Relaxed crystal structures

Pb4SeS3 (Pm-3m), relaxed in r2SCAN+rVV10:
{"group": "Pm-3m", "cell": {"a": 5.995}, "sites": [["Pb", "1b", 0.5, 0.5, 0.5], ["Pb", "3d", 0.5, 0, 0], ["S", "3c", 0, 0.5, 0.5], ["Se", "1a", 0, 0, 0]]}

Rb4SeS3 (P31m), relaxed in r2SCAN+rVV10:
{"group": "P31m", "cell": {"a": 8.968, "c": 12.026}, "sites": [["Rb", "3c", 0.3018, 0, 0], ["Rb", "3c", 0.314, 0, 0.502], ["Rb", "3c", 0.6372, 0, 0.2477], ["Rb", "3c", 0.6485, 0, 0.7403], ["S", "1a", 0, 0, 0.1565], ["Se", "1a", 0, 0, 0.3443], ["S", "1a", 0, 0, 0.6552], ["S", "1a", 0, 0, 0.832], ["Se", "2b", "1/3", "2/3", 0.9012], ["S", "2b", "1/3", "2/3", 0.0908], ["S", "2b", "1/3", "2/3", 0.4099], ["S", "2b", "1/3", "2/3", 0.5878]]}

Rb3SeS4 (C2), relaxed in r2SCAN+rVV10:
{"group": "C2", "cell": {"a": 11.34, "b": 6.187, "c": 13.628, "beta": 86.19}, "sites": [["Rb", "4c", -0.0404, 0, 0.2899], ["Rb", "4c", 0.302, 0.2044, 0.0757], ["Rb", "4c", 0.6217, -0.02, 0.3986], ["Se", "4c", 0.2861, 1.0034, 0.3489], ["S", "4c", 0.1403, -0.0158, 0.4677], ["S", "4c", 0.2269, 0.7978, 0.2267], ["S", "4c", -0.0409, 0.2274, 0.0697], ["S", "4c", 0.0438, 0.4622, 0.1498]]}

Cs3SeS4 (C2), relaxed in r2SCAN+rVV10:
{"group": "C2", "cell": {"a": 11.961, "b": 6.448, "c": 13.768, "beta": 85.08}, "sites": [["Cs", "4c", -0.0431, 0, 0.2895], ["Cs", "4c", 0.3004, 0.2348, 0.0723], ["Cs", "4c", 0.6209, -0.0235, 0.397], ["Se", "4c", 0.2817, -0.0052, 0.3439], ["S", "4c", 0.1457, -0.021, 0.4655], ["S", "4c", 0.225, 0.8067, 0.2211], ["S", "4c", -0.0408, 0.2627, 0.0691], ["S", "4c", 0.0368, 0.484, 0.1502]]}

Rb3SeS4 (P-4c2), relaxed in r2SCAN+rVV10:
{"group": "P-4c2", "cell": {"a": 12.893, "c": 6.771}, "sites": [["Rb", "4f", 0.1554, 0.1554, 0.75], ["Rb", "8j", 0.349, 0.1236, 0.2866], ["Se", "4e", 0.0684, 0.0684, 0.25], ["S", "8j", 0.3973, 0.1346, 0.7893], ["S", "8j", 0.3739, 0.2907, 0.856]]}

Mg4Te3Se (R32), relaxed in r2SCAN+rVV10:
{"group": "R32", "cell": {"a": 10.933, "c": 27.043}, "sites": [["Mg", "9d", 0.2337, 0, 0], ["Se", "9d", 0.7588, 0, 0], ["Mg", "9e", 0.2517, 0, 0.5], ["Te", "9e", 0.7413, 0, 0.5], ["Mg", "18f", 0.7445, 0.0052, 0.2558], ["Te", "18f", 0.2511, -0.0035, 0.2532]]}

Cs3SeS4 (P-1), relaxed in r2SCAN+rVV10:
{"group": "P-1", "cell": {"a": 6.707, "b": 5.703, "c": 15.605, "alpha": 83.2, "beta": 93.47, "gamma": 114.18}, "sites": [["Cs", "2i", 0.6936, 0.3399, 0.0418], ["Cs", "2i", 0.2923, 0.7952, 0.4073], ["Cs", "2i", 0.0047, 0.2317, 0.2574], ["Se", "2i", 0.0874, 1.0076, 0.0691], ["S", "2i", 0.6291, 0.4789, 0.3767], ["S", "2i", 0.6792, 0.5916, 0.2453], ["S", "2i", 0.7949, 0.786, 0.4492], ["S", "2i", 0.4827, 0.7744, 0.1957]]}

Cs3SeS4 (P-1), relaxed in r2SCAN+rVV10:
{"group": "P-1", "cell": {"a": 6.685, "b": 5.149, "c": 17.818, "alpha": 86.61, "beta": 86.22, "gamma": 112.73}, "sites": [["Cs", "2i", 0.6855, 0.3286, 0.0722], ["Cs", "2i", 0.2885, 0.7149, 0.4367], ["Cs", "2i", 0.0801, 0.2921, 0.2391], ["Se", "2i", 0.0966, 0.0291, 0.0553], ["S", "2i", 0.6986, 0.5194, 0.3657], ["S", "2i", 0.6512, 0.6346, 0.2523], ["S", "2i", 0.8434, 0.8814, 0.4184], ["S", "2i", 0.5215, 0.9347, 0.2525]]}

Cs3SeS4 (P-1), relaxed in r2SCAN+rVV10:
{"group": "P-1", "cell": {"a": 6.249, "b": 5.247, "c": 19.211, "alpha": 90.02, "beta": 98.7, "gamma": 108.1}, "sites": [["Cs", "2i", 0.7112, 0.8117, 0.0873], ["Cs", "2i", 0.1936, 0.5967, 0.2128], ["Cs", "2i", 0.7467, 0.6014, 0.3736], ["Se", "2i", 0.3214, 0.1602, 0.1004], ["S", "2i", 0.5853, 0.2545, 0.1993], ["S", "2i", 0.1411, 0.2306, 0.3704], ["S", "2i", 0.3342, 0.9806, 0.3737], ["S", "2i", 0.3778, 0.8258, 0.4705]]}

Cs3SeS4 (P-1), relaxed in r2SCAN+rVV10:
{"group": "P-1", "cell": {"a": 6.697, "b": 10.36, "c": 17.685, "alpha": 79.69, "beta": 83.63, "gamma": 74.01}, "sites": [["Cs", "2i", 0.0665, 0.4169, 0.2478], ["Cs", "2i", 0.1567, 0.6696, 0.4402], ["Cs", "2i", 0.2367, 0.5931, 0.9329], ["Cs", "2i", 0.259, 0.9234, 0.0674], ["Cs", "2i", 0.3014, 0.1674, 0.7646], ["Cs", "2i", 0.3064, 0.9046, 0.5943], ["Se", "2i", 0.1774, 0.2523, 0.9453], ["Se", "2i", 0.3302, 0.2621, 0.0595], ["S", "2i", 0.091, 0.8811, 0.783], ["S", "2i", 0.1643, 0.1609, 0.4242], ["S", "2i", 0.2129, 0.0785, 0.2436], ["S", "2i", 0.2427, 0.002, 0.3607], ["S", "2i", 0.2653, 0.6966, 0.2413], ["S", "2i", 0.2959, 0.4091, 0.5959], ["S", "2i", 0.4176, 0.5429, 0.6372], ["S", "2i", 0.4855, 0.4711, 0.7516]]}

Cs3SeS4 (C2/m), relaxed in r2SCAN+rVV10:
{"group": "C2/m", "cell": {"a": 12.14, "b": 7.492, "c": 12.838, "beta": 96.43}, "sites": [["Cs", "4i", 0.0157, 0, 0.7528], ["Cs", "4i", 0.288, 0, 0.0618], ["Cs", "4i", 0.3134, 0, 0.4916], ["Se", "4i", 0.3692, 0, 0.7804], ["S", "4g", 0, 0.142, 0], ["S", "4i", 0.4812, 0, 0.3], ["S", "8j", 0.2318, 0.2707, 0.2794]]}

Cs3SeS4 (P1), relaxed in r2SCAN+rVV10:
{"group": "P1", "cell": {"a": 6.936, "b": 9.598, "c": 9.626, "alpha": 62.37, "beta": 77.74, "gamma": 79.98}, "sites": [["Cs", "1a", 0, 0, 0], ["Cs", "1a", 0.0137, 0.4712, 0.3553], ["Cs", "1a", 0.1452, 0.824, 0.4974], ["Cs", "1a", 0.4591, 0.3567, 0.738], ["Cs", "1a", 0.5929, 0.769, 0.8558], ["Cs", "1a", 0.6139, 0.1992, 0.2821], ["Se", "1a", 0.2279, 0.1031, 0.6156], ["Se", "1a", 0.8789, 0.1032, 0.6277], ["S", "1a", 0.1254, 0.6479, 0.9138], ["S", "1a", 0.1565, 0.254, 0.1178], ["S", "1a", 0.464, 0.9681, 0.1251], ["S", "1a", 0.4766, 0.5735, 0.3081], ["S", "1a", 0.6287, 0.7627, 0.2459], ["S", "1a", 0.6767, 0.761, 0.4495], ["S", "1a", 0.911, 0.4351, 0.8095], ["S", "1a", 0.9776, 0.4515, 0.9984]]}
